Relaxed structures: F-43m BeSe(100) on P63mc CdSe(11-20)

4 cells of BeSe(100) on 1 of CdSe(11-20), with [01-1] along [0001]; the film is strained by +2.8% and −3.3% in the plane and +0.2% along its normal. The learned potential PET-MAD placed the film on the substrate, for up to three pairs of terminations. DFT then relaxed up to 6 Å on each side of the interface, with the rest of the substrate held and the rest of the film rigid, and the same atoms of each slab alone.

The interface (28 Be, 22 Cd and 50 Se atoms), relaxed in r2SCAN+rVV10:
100
Lattice="7.0487 0 0 0 7.4971 0 0 0 53.76" pbc="T T F"
Se 0.739 2.359 7.024
Se 4.264 5.131 7.024
Cd 3.142 2.926 7.72
Cd 6.669 4.565 7.719
Cd 7.027 1.241 9.265
Cd 3.5 6.252 9.265
Se 4.348 1.275 9.36
Se 0.823 6.218 9.359
Se 0.837 2.482 11.473
Cd 3.493 2.511 11.54
Se 4.361 5.013 11.474
Cd 7.017 4.984 11.54
Se 4.394 1.25 13.66
Cd 7.047 1.25 13.66
Se 0.87 6.248 13.66
Cd 3.523 6.248 13.66
Se 0.87 2.499 15.824
Cd 3.523 2.499 15.824
Se 4.394 4.998 15.824
Cd 7.047 4.998 15.824
Se 4.394 1.25 17.988
Cd 7.047 1.25 17.988
Se 0.87 6.248 17.988
Cd 3.523 6.248 17.988
Se 0.87 2.499 20.153
Cd 3.523 2.499 20.153
Se 4.394 4.998 20.153
Cd 7.047 4.998 20.153
Se 4.394 1.25 22.317
Cd 7.047 1.25 22.317
Se 0.87 6.248 22.317
Cd 3.523 6.248 22.317
Se 0.94 2.574 24.377
Se 4.464 4.93 24.381
Cd 3.58 2.441 24.55
Cd 0.056 5.062 24.552
Cd 7.04 1.346 26.482
Cd 3.515 6.167 26.48
Se 4.452 1.128 26.696
Se 0.927 6.385 26.692
Se 1.237 2.801 28.28
Se 4.76 4.719 28.283
Cd 3.932 2.308 29.018
Cd 0.405 5.211 29.017
Be 0.78 2.069 30.195
Be 4.303 5.459 30.195
Se 5.954 1.905 31.126
Se 2.428 5.628 31.125
Se 2.557 1.838 31.306
Se 6.081 5.696 31.305
Be 6.044 0.088 32.493
Be 2.516 3.781 32.471
Be 6.04 3.754 32.471
Be 2.52 7.446 32.493
Se 0.757 0.028 33.815
Se 4.282 0.009 33.815
Se 0.754 3.764 33.802
Se 4.278 3.771 33.802
Be 0.763 1.897 35.063
Be 4.275 1.893 35.058
Be 0.75 5.642 35.058
Be 4.288 5.638 35.063
Se 2.519 1.893 36.39
Se 6.043 1.893 36.39
Se 2.519 5.642 36.39
Se 6.043 5.642 36.39
Be 2.519 0.019 37.649
Be 6.043 0.019 37.649
Be 2.519 3.768 37.649
Be 6.043 3.768 37.649
Se 0.757 0.019 38.973
Se 4.281 0.019 38.973
Se 0.757 3.767 38.973
Se 4.281 3.767 38.973
Be 0.757 1.893 40.232
Be 4.281 1.893 40.232
Be 0.757 5.642 40.232
Be 4.281 5.642 40.232
Se 2.519 1.893 41.556
Se 6.043 1.893 41.556
Se 2.519 5.642 41.556
Se 6.043 5.642 41.556
Be 2.519 0.019 42.794
Be 6.043 0.019 42.803
Be 2.519 3.768 42.803
Be 6.043 3.768 42.794
Se 0.762 0.015 44.123
Se 4.276 0.017 44.125
Se 0.751 3.765 44.125
Se 4.286 3.764 44.123
Be 0.758 1.887 45.404
Be 4.282 1.892 45.407
Be 0.757 5.64 45.407
Be 4.282 5.636 45.404
Be 2.536 0.018 46.732
Be 6.06 3.766 46.732
Se 6.045 1.756 46.768
Se 2.518 2.028 46.769
Se 2.52 5.504 46.768
Se 6.043 5.777 46.769

The strained slab of F-43m BeSe(100) alone (28 Be and 28 Se atoms), relaxed in r2SCAN+rVV10:
56
Lattice="7.0487 0 0 0 7.4971 0 0 0 28.8" pbc="T T F"
Be 0.758 1.896 6.467
Be 4.282 5.644 6.465
Se 2.72 1.895 6.669
Se 5.845 1.895 6.669
Se 2.321 5.643 6.669
Se 6.244 5.643 6.669
Be 2.52 0.021 7.988
Be 6.045 0.02 7.988
Be 2.521 3.769 7.988
Be 6.045 3.769 7.988
Se 0.758 0.028 9.327
Se 4.283 0.012 9.328
Se 0.758 3.761 9.327
Se 4.283 3.776 9.328
Be 0.759 1.894 10.579
Be 4.284 1.894 10.573
Be 0.759 5.643 10.573
Be 4.284 5.643 10.579
Se 2.522 1.894 11.903
Se 6.046 1.894 11.903
Se 2.522 5.642 11.903
Se 6.046 5.642 11.903
Be 2.522 0.02 13.162
Be 6.046 0.02 13.162
Be 2.522 3.768 13.162
Be 6.046 3.768 13.162
Se 0.759 0.02 14.486
Se 4.284 0.02 14.486
Se 0.759 3.768 14.486
Se 4.284 3.768 14.486
Be 0.759 1.894 15.745
Be 4.284 1.894 15.745
Be 0.759 5.643 15.745
Be 4.284 5.643 15.745
Se 2.522 1.894 17.069
Se 6.046 1.894 17.069
Se 2.522 5.642 17.069
Se 6.046 5.642 17.069
Be 2.521 0.02 18.308
Be 6.046 0.02 18.317
Be 2.521 3.768 18.317
Be 6.046 3.769 18.308
Se 0.764 0.016 19.636
Se 4.278 0.017 19.638
Se 0.754 3.766 19.638
Se 4.288 3.764 19.636
Be 0.76 1.888 20.917
Be 4.284 1.893 20.92
Be 0.76 5.641 20.92
Be 4.285 5.637 20.917
Be 2.538 0.019 22.245
Be 6.063 3.767 22.245
Se 6.047 1.757 22.282
Se 2.521 2.029 22.282
Se 2.523 5.505 22.282
Se 6.045 5.777 22.282

The interface (28 Be, 22 Cd and 50 Se atoms), relaxed in r2SCAN+rVV10:
100
Lattice="7.0487 0 0 0 7.4971 0 0 0 56" pbc="T T F"
Se 0.739 2.359 7.334
Se 4.264 5.131 7.334
Cd 3.142 2.926 8.03
Cd 6.669 4.565 8.029
Cd 7.027 1.241 9.576
Cd 3.5 6.252 9.575
Se 4.348 1.275 9.67
Se 0.823 6.218 9.669
Se 0.837 2.482 11.783
Cd 3.493 2.511 11.85
Se 4.361 5.013 11.784
Cd 7.017 4.984 11.851
Se 4.394 1.25 13.97
Cd 7.047 1.25 13.97
Se 0.87 6.248 13.97
Cd 3.523 6.248 13.97
Se 0.87 2.499 16.135
Cd 3.523 2.499 16.135
Se 4.394 4.998 16.135
Cd 7.047 4.998 16.135
Se 4.394 1.25 18.299
Cd 7.047 1.25 18.299
Se 0.87 6.248 18.299
Cd 3.523 6.248 18.299
Se 0.87 2.499 20.463
Cd 3.523 2.499 20.463
Se 4.394 4.998 20.463
Cd 7.047 4.998 20.463
Se 4.394 1.25 22.627
Cd 7.047 1.25 22.627
Se 0.87 6.248 22.627
Cd 3.523 6.248 22.627
Cd 3.464 2.567 24.696
Cd 6.986 4.94 24.701
Se 0.83 2.465 24.834
Se 4.345 5.056 24.892
Se 4.433 1.289 26.802
Se 0.853 6.238 26.814
Cd 0.031 1.257 27.114
Cd 3.47 6.348 27.105
Cd 3.331 2.88 28.586
Cd 6.858 4.751 28.716
Se 0.915 2.443 29.293
Se 4.437 5.232 29.484
Se 4.87 1.933 30.52
Se 1.288 6.152 30.491
Be 4.583 3.886 31.394
Be 0.979 0.116 31.898
Be 1.095 4.584 31.882
Be 4.53 0.622 32.02
Se 2.89 4.087 32.972
Se 6.314 4.14 32.958
Se 6.319 0.343 33.183
Se 2.751 0.374 33.155
Be 2.81 2.291 34.335
Be 6.351 2.307 34.311
Be 2.833 5.932 34.318
Be 6.332 5.927 34.345
Se 1.051 2.265 35.657
Se 4.584 2.26 35.653
Se 1.063 5.96 35.656
Se 4.575 5.974 35.665
Be 1.055 0.366 36.909
Be 4.579 0.366 36.909
Be 1.055 4.115 36.909
Be 4.579 4.115 36.909
Se 2.817 0.366 38.233
Se 6.341 0.366 38.233
Se 2.817 4.114 38.233
Se 6.341 4.114 38.233
Be 2.817 2.24 39.492
Be 6.341 2.24 39.492
Be 2.817 5.989 39.492
Be 6.341 5.989 39.492
Se 1.055 2.24 40.816
Se 4.579 2.24 40.816
Se 1.055 5.989 40.816
Se 4.579 5.989 40.816
Be 1.055 0.366 42.075
Be 4.579 0.366 42.075
Be 1.055 4.115 42.075
Be 4.579 4.115 42.075
Se 2.817 0.364 43.384
Se 6.342 0.363 43.398
Se 2.817 4.112 43.398
Se 6.341 4.113 43.384
Be 2.816 2.216 44.639
Be 6.34 2.261 44.637
Be 2.816 6.009 44.637
Be 6.341 5.965 44.639
Se 1.053 2.237 45.973
Se 4.579 2.236 45.974
Se 1.055 5.985 45.974
Se 4.577 5.986 45.973
Be 0.609 0.362 47.103
Be 5.017 0.362 47.105
Be 1.492 4.111 47.105
Be 4.133 4.111 47.103
Se 6.339 0.36 48.674
Se 2.814 4.109 48.674

The strained slab of F-43m BeSe(100) alone (28 Be and 28 Se atoms), relaxed in r2SCAN+rVV10:
56
Lattice="7.0487 0 0 0 7.4971 0 0 0 32" pbc="T T F"
Se 4.58 2.242 6.818
Se 1.055 5.99 6.818
Be 4.581 0.866 8.337
Be 4.581 3.617 8.337
Be 1.056 4.614 8.337
Be 1.056 7.366 8.337
Se 2.819 0.367 9.549
Se 6.343 0.368 9.549
Se 2.819 4.116 9.549
Se 6.343 4.116 9.549
Be 2.789 2.242 10.819
Be 6.374 2.242 10.819
Be 2.85 5.99 10.819
Be 6.313 5.99 10.819
Se 4.582 2.241 12.129
Se 1.057 5.99 12.129
Se 1.057 2.241 12.159
Se 4.582 5.99 12.159
Be 1.058 0.367 13.393
Be 4.582 0.367 13.393
Be 1.058 4.116 13.393
Be 4.582 4.116 13.393
Se 2.82 0.367 14.717
Se 6.345 0.367 14.717
Se 2.82 4.115 14.717
Se 6.345 4.115 14.717
Be 2.82 2.241 15.976
Be 6.345 2.241 15.976
Be 2.82 5.99 15.976
Be 6.345 5.99 15.976
Se 1.058 2.241 17.3
Se 4.582 2.241 17.3
Se 1.058 5.99 17.3
Se 4.582 5.99 17.3
Be 1.058 0.367 18.559
Be 4.582 0.367 18.559
Be 1.058 4.116 18.559
Be 4.582 4.116 18.559
Se 2.82 0.365 19.868
Se 6.345 0.364 19.882
Se 2.821 4.113 19.882
Se 6.345 4.114 19.868
Be 2.82 2.217 21.123
Be 6.344 2.262 21.121
Be 2.819 6.01 21.121
Be 6.344 5.966 21.123
Se 1.056 2.238 22.457
Se 4.582 2.237 22.458
Se 1.058 5.986 22.458
Se 4.581 5.987 22.457
Be 0.612 0.363 23.587
Be 5.02 0.363 23.589
Be 1.496 4.112 23.589
Be 4.136 4.112 23.587
Se 6.342 0.361 25.158
Se 2.818 4.11 25.158
